Nb5RuSiGe (P-4m2)

This crystal was built from V5RuGe2 (P-4m2; itself a constructed crystal) by replacing V by Nb, then making a 2 + 2 superlattice of Ge and Si (001) planes.

We optimised the atoms and lattice with plane-wave r2SCAN in our DFT code, keeping the symmetry. For comparison we relaxed it with the hybrid HSE06 (our DFT code) and PBEsol (our DFT code).

Computing times, on virtual CPUs of a shared AMD EPYC server
Method | k-points | One run
r2SCAN (our DFT code) | 6×6×3 | 79 s on 1 CPU
r2SCAN (VASP) | 6×6×3 | not given
PBEsol (our DFT code) | 6×6×3 | 48 s on 1 CPU
MS-B86bl (VASP) | 6×6×3 | not given
r2SCAN+D3(BJ)-ATM (our DFT code) | 6×6×3 | 56 s on 1 CPU
HSE06 (our DFT code) | 6×6×3 | 74 s on 8 CPUs
One run is the wall time to compute the 16-atom cell from scratch, at fixed geometry with those k-points, plus any analysis of its bands, orbitals and charges, which differs between methods.

HSE06 tends to make a metal's bands too wide and its moments too large, so a GGA is often nearer to measurement. The density of states is a broadened average over interpolated bands, and can be 20% or more from the value at the Fermi level itself. The k-mesh alone can make changes of about 3% in the density of states, so its trend here is hardly resolved.

The crystal is tetragonal (P-4m2). Its primitive cell in fractional coordinates:
a, b, c = 5.05, 5.05, 10.086 Å; α, β, γ = 90°, 90°, 90°
Nb 0 0 0
Nb 0 0 0.5
Nb 0.7511 0.5 0.1279
Nb 0.7494 0.5 0.624
Nb 0.5 0.2506 0.376
Nb 0.5 0.2489 0.8721
Nb 0.2489 0.5 0.1279
Nb 0.2506 0.5 0.624
Nb 0.5 0.7494 0.376
Nb 0.5 0.7511 0.8721
Si 0 0.5 0.3776
Si 0.5 0 0.6224
Ge 0 0.5 0.8774
Ge 0.5 0 0.1226
Ru 0 0 0.2523
Ru 0 0 0.7477

At 0 K, PBEsol finds no imaginary vibration at the zone centre.

Property | Method and value
Formation energy (eV/atom) | r2SCAN gives −0.470, HSE06 gives −0.547, PBEsol gives −0.471
Volume per atom (Å³) | r2SCAN gives 16.08, HSE06 gives 15.87, PBEsol gives 15.75
Bulk modulus (GPa) | PBEsol gives 212
Density of states within 0.4 eV of E_F (states/eV per atom) | r2SCAN gives 0.47, HSE06 gives 0.34, PBEsol gives 0.51
Shear modulus (GPa) | PBEsol gives 110
Debye temperature from elasticity (K) | PBEsol gives 468

It has no band gap in r2SCAN, and the states at the Fermi level are mainly Nb d. It has none in HSE06 either. The machine-learned potential MACE-MPA-0 disagrees on the shear modulus, giving 79 GPa.